Relaxed structures: I4/mcm TiSb2(101) on P42/nmc ZrO2(001)

4 cells of TiSb2(101) on 9 of ZrO2(001), with [11-1] along [100]; the film is strained by +3.0% and −4.2% in the plane and +0.8% along its normal. The learned potential PET-MAD placed the film on the substrate, for up to three pairs of terminations. DFT then relaxed up to 6 Å on each side of the interface, with the rest of the substrate held and the rest of the film rigid, and the same atoms of each slab alone.

The interface (126 O, 48 Sb, 24 Ti and 63 Zr atoms), relaxed in r2SCAN+rVV10:
261
Lattice="-10.7875 0 0 -3.5958 -10.7875 0 0 0 44.8" pbc="T T F"
O -12.604 -10.78 6.857
O -9.008 -10.78 6.857
O -5.413 -10.78 6.857
O -12.604 -7.184 6.857
O -9.008 -7.184 6.857
O -5.413 -7.184 6.857
O -9.008 -3.588 6.857
O -5.413 -3.588 6.857
O -1.817 -3.588 6.857
Zr -12.602 -8.984 7.805
Zr -9.006 -8.984 7.805
Zr -5.411 -8.984 7.805
Zr -9.006 -5.388 7.805
Zr -5.411 -5.388 7.805
Zr -1.815 -5.388 7.805
Zr -9.006 -1.792 7.805
Zr -5.411 -1.792 7.805
Zr -1.815 -1.792 7.805
O -10.804 -8.979 8.742
O -7.208 -8.979 8.742
O -3.612 -8.979 8.742
O -10.804 -5.384 8.742
O -7.208 -5.384 8.742
O -3.612 -5.384 8.742
O -10.804 -1.788 8.742
O -7.208 -1.788 8.742
O -3.612 -1.788 8.742
O -12.602 -10.779 9.474
O -9.006 -10.779 9.474
O -5.41 -10.779 9.474
O -12.602 -7.183 9.474
O -9.006 -7.183 9.474
O -5.41 -7.183 9.474
O -9.006 -3.587 9.474
O -5.41 -3.587 9.474
O -1.815 -3.587 9.474
Zr -10.806 -10.786 10.444
Zr -7.211 -10.786 10.444
Zr -3.615 -10.786 10.444
Zr -10.806 -7.19 10.444
Zr -7.211 -7.19 10.444
Zr -3.615 -7.19 10.444
Zr -10.806 -3.595 10.444
Zr -7.211 -3.595 10.444
Zr -3.615 -3.595 10.444
O -10.794 -8.988 11.45
O -7.198 -8.988 11.45
O -3.602 -8.988 11.45
O -10.794 -5.393 11.45
O -7.198 -5.393 11.45
O -3.602 -5.393 11.45
O -10.794 -1.797 11.45
O -7.198 -1.797 11.45
O -3.602 -1.797 11.45
O -12.587 -7.191 12.054
O -8.991 -7.191 12.054
O -5.395 -7.191 12.054
O -8.991 -3.595 12.054
O -5.395 -3.595 12.054
O -1.8 -3.595 12.054
O -8.991 0 12.054
O -5.395 0 12.054
O -1.799 0 12.054
Zr -12.585 -8.99 13.064
Zr -8.99 -8.99 13.064
Zr -5.394 -8.99 13.064
Zr -8.99 -5.394 13.064
Zr -5.394 -5.394 13.064
Zr -1.798 -5.394 13.064
Zr -8.99 -1.798 13.064
Zr -5.394 -1.798 13.064
Zr -1.798 -1.798 13.064
O -10.788 -8.99 14.105
O -7.192 -8.99 14.105
O -3.596 -8.99 14.105
O -10.788 -5.394 14.105
O -7.192 -5.394 14.105
O -3.596 -5.394 14.105
O -10.788 -1.798 14.105
O -7.192 -1.798 14.105
O -3.596 -1.798 14.105
O -12.585 -7.192 14.623
O -8.99 -7.192 14.623
O -5.394 -7.192 14.623
O -8.99 -3.596 14.623
O -5.394 -3.596 14.623
O -1.798 -3.596 14.623
O -8.99 0 14.623
O -5.394 0 14.623
O -1.798 0 14.623
Zr -10.788 -7.192 15.664
Zr -7.192 -7.192 15.664
Zr -3.596 -7.192 15.664
Zr -10.788 -3.596 15.664
Zr -7.192 -3.596 15.664
Zr -3.596 -3.596 15.664
Zr -7.192 0 15.664
Zr -3.596 0 15.664
Zr 0 0 15.664
O -10.788 -8.99 16.706
O -7.192 -8.99 16.706
O -3.596 -8.99 16.706
O -10.788 -5.394 16.706
O -7.192 -5.394 16.706
O -3.596 -5.394 16.706
O -10.788 -1.798 16.706
O -7.192 -1.798 16.706
O -3.596 -1.798 16.706
O -12.585 -7.192 17.224
O -8.99 -7.192 17.224
O -5.394 -7.192 17.224
O -8.99 -3.596 17.224
O -5.394 -3.596 17.224
O -1.798 -3.596 17.224
O -8.99 0 17.224
O -5.394 0 17.224
O -1.798 0 17.224
Zr -12.585 -8.99 18.265
Zr -8.99 -8.99 18.265
Zr -5.394 -8.99 18.265
Zr -8.99 -5.394 18.265
Zr -5.394 -5.394 18.265
Zr -1.798 -5.394 18.265
Zr -8.99 -1.798 18.265
Zr -5.394 -1.798 18.265
Zr -1.798 -1.798 18.265
O -10.805 -5.27 19.248
O -3.602 -1.625 19.228
O -10.802 -9.026 19.32
O -7.197 -9.008 19.267
O -3.571 -9.001 19.288
O -3.583 -5.484 19.321
O -7.188 -5.398 19.274
O -10.791 -1.867 19.305
O -7.187 -1.851 19.302
O -5.33 -10.771 19.816
O -9.036 -7.193 19.788
O -1.871 -3.58 19.778
O -9.005 -10.743 19.89
O -12.516 -7.24 19.929
O -5.385 -7.217 19.872
O -5.299 -3.674 19.9
O -8.972 -3.603 19.903
O -8.982 -0.094 19.914
Zr -7.171 -10.783 20.841
Zr -7.248 -7.168 20.802
Zr -10.873 -3.649 20.753
Zr -3.591 -7.268 20.864
Zr -7.152 -3.608 20.859
Zr -7.18 -0.155 20.912
Zr -0.018 -0.009 20.875
Zr -10.755 -7.402 20.97
Zr -3.532 -3.848 20.991
O -6.938 -8.898 21.795
O -10.602 -5.454 21.799
O -7.125 -5.425 21.841
O -6.529 -1.853 21.791
O -3.472 -1.899 21.779
O -3.411 -9.042 21.866
O -3.064 -5.608 21.88
O -10.751 -1.85 21.907
O -10.616 -9.196 21.956
O -5.357 -10.779 22.417
O -8.873 -7.21 22.372
O -1.715 -3.656 22.352
O -8.459 -10.767 22.611
O -8.399 -3.391 22.568
O -5.044 -7.085 22.667
O -8.703 -0.339 22.732
O -12.118 -7.41 22.847
O -4.964 -3.857 22.796
Zr -1.833 -1.823 23.25
Zr -8.759 -5.307 23.315
Zr -12.107 -5.418 23.426
Zr -5.108 -1.851 23.393
Zr -5.206 -8.957 23.457
Zr -8.671 -8.927 23.46
Zr -12.202 -9.328 23.692
Zr -9.505 -2.099 23.683
Zr -5.071 -5.518 23.942
O -10.436 -3.987 23.888
O -3.398 -9.67 24.312
O -6.974 -8.646 24.34
O -10.297 -9.755 24.488
O -7.099 -5.351 24.534
O -3.002 -5.358 24.54
O -3.365 -1.94 24.475
O -11.221 -1.347 24.673
O -6.045 -1.466 25.076
Sb -10.057 -6.881 25.564
Ti -4.038 -10.592 26
Ti -9.921 -10.74 26.18
Sb -4.404 -7.703 26.2
Sb -8.1 -2.371 26.231
Ti -7.903 -5.151 26.419
Ti -2.593 -5.428 26.51
Sb -2.517 -2.722 26.584
Sb -7.025 -10.079 26.802
Sb -12.402 -9.763 26.964
Sb -5.191 -4.499 26.983
Sb -10.587 -4.431 27.052
Sb -6.84 -7.364 27.999
Sb -10.431 -1.777 28.23
Sb -5.037 -1.871 28.268
Sb -12.287 -7.295 28.355
Ti -9.532 -6.501 28.659
Ti -7.715 -1.063 28.678
Ti -2.294 -1.017 28.699
Ti -4.163 -6.49 28.776
Sb -9.647 -9.362 28.937
Sb -4.294 -9.392 29.114
Sb -2.544 -4.054 29.239
Sb -7.911 -4.032 29.158
Sb -7.34 -10.098 30.424
Sb -12.676 -10.102 30.455
Sb -10.867 -4.732 30.463
Sb -5.557 -4.748 30.517
Ti -5.701 -7.656 30.873
Ti -11.04 -7.648 30.901
Ti -9.267 -2.238 30.902
Ti -3.881 -2.23 30.912
Sb -8.33 -6.815 31.315
Sb -2.936 -6.815 31.315
Sb -6.532 -1.421 31.315
Sb -1.138 -1.421 31.315
Sb -9.966 -9.663 32.659
Sb -4.572 -9.663 32.659
Sb -8.168 -4.269 32.659
Sb -2.774 -4.269 32.659
Ti -12.64 -8.868 33.075
Ti -7.246 -8.868 33.075
Ti -10.842 -3.475 33.075
Ti -5.448 -3.475 33.075
Sb -11.001 -6.409 33.527
Sb -5.607 -6.409 33.527
Sb -9.203 -1.015 33.527
Sb -3.809 -1.015 33.527
Sb -8.6 -7.133 34.835
Sb -3.206 -7.133 34.835
Sb -6.802 -1.739 34.835
Sb -1.408 -1.739 34.835
Ti -8.808 -10.05 35.28
Ti -3.414 -10.05 35.28
Ti -7.01 -4.656 35.28
Ti -1.616 -4.656 35.28
Sb -11.482 -9.201 35.832
Sb -6.088 -9.201 35.832
Sb -9.684 -3.808 35.832
Sb -4.291 -3.808 35.832
Sb -11.254 -6.589 37.252
Sb -5.86 -6.589 37.252
Sb -9.456 -1.195 37.252
Sb -4.062 -1.195 37.252
Ti -8.495 -5.953 37.364
Ti -3.102 -5.953 37.364
Ti -6.697 -0.559 37.364
Ti -1.304 -0.559 37.364
Sb -9.015 -8.941 37.952
Sb -3.621 -8.941 37.952
Sb -7.217 -3.547 37.952
Sb -1.823 -3.547 37.952

The strained slab of I4/mcm TiSb2(101) alone (48 Sb and 24 Ti atoms), relaxed in r2SCAN+rVV10:
72
Lattice="-10.7875 0 0 -3.5958 -10.7875 0 0 0 25.6" pbc="T T F"
Sb -9.331 -7.596 6.81
Sb -3.936 -7.598 6.811
Sb -7.529 -2.203 6.81
Sb -2.139 -2.204 6.812
Ti -9.874 -10.602 7.428
Ti -4.48 -10.603 7.428
Ti -8.075 -5.209 7.428
Ti -2.681 -5.21 7.428
Sb -12.51 -10.015 7.574
Sb -7.115 -10.013 7.574
Sb -10.711 -4.621 7.572
Sb -5.317 -4.62 7.573
Sb -12.249 -7.331 8.879
Sb -6.855 -7.331 8.879
Sb -10.45 -1.937 8.878
Sb -5.057 -1.937 8.879
Ti -9.525 -6.542 9.528
Ti -4.13 -6.541 9.529
Ti -7.726 -1.148 9.529
Ti -2.333 -1.147 9.529
Sb -9.745 -9.444 9.967
Sb -4.352 -9.444 9.968
Sb -7.948 -4.05 9.967
Sb -2.554 -4.05 9.967
Sb -12.725 -10.16 11.263
Sb -7.331 -10.16 11.264
Sb -10.927 -4.766 11.263
Sb -5.532 -4.767 11.264
Ti -11.098 -7.692 11.722
Ti -5.704 -7.692 11.722
Ti -9.3 -2.298 11.722
Ti -3.906 -2.298 11.722
Sb -8.355 -6.872 12.129
Sb -2.961 -6.872 12.129
Sb -6.557 -1.478 12.129
Sb -1.163 -1.478 12.129
Sb -9.991 -9.719 13.473
Sb -4.597 -9.719 13.473
Sb -8.193 -4.325 13.473
Sb -2.799 -4.325 13.473
Ti -12.665 -8.925 13.889
Ti -7.271 -8.925 13.889
Ti -10.867 -3.531 13.889
Ti -5.473 -3.531 13.889
Sb -11.026 -6.465 14.341
Sb -5.632 -6.465 14.341
Sb -9.228 -1.071 14.341
Sb -3.834 -1.071 14.341
Sb -8.625 -7.19 15.649
Sb -3.231 -7.19 15.649
Sb -6.827 -1.796 15.649
Sb -1.433 -1.796 15.649
Ti -8.833 -10.106 16.095
Ti -3.439 -10.106 16.095
Ti -7.035 -4.713 16.095
Ti -1.641 -4.713 16.095
Sb -11.507 -9.258 16.646
Sb -6.114 -9.258 16.646
Sb -9.709 -3.864 16.646
Sb -4.316 -3.864 16.646
Sb -11.279 -6.645 18.066
Sb -5.885 -6.645 18.066
Sb -9.481 -1.251 18.066
Sb -4.087 -1.251 18.066
Ti -8.52 -6.009 18.179
Ti -3.127 -6.009 18.179
Ti -6.722 -0.616 18.179
Ti -1.329 -0.616 18.179
Sb -9.04 -8.998 18.767
Sb -3.646 -8.998 18.767
Sb -7.242 -3.604 18.767
Sb -1.848 -3.604 18.767
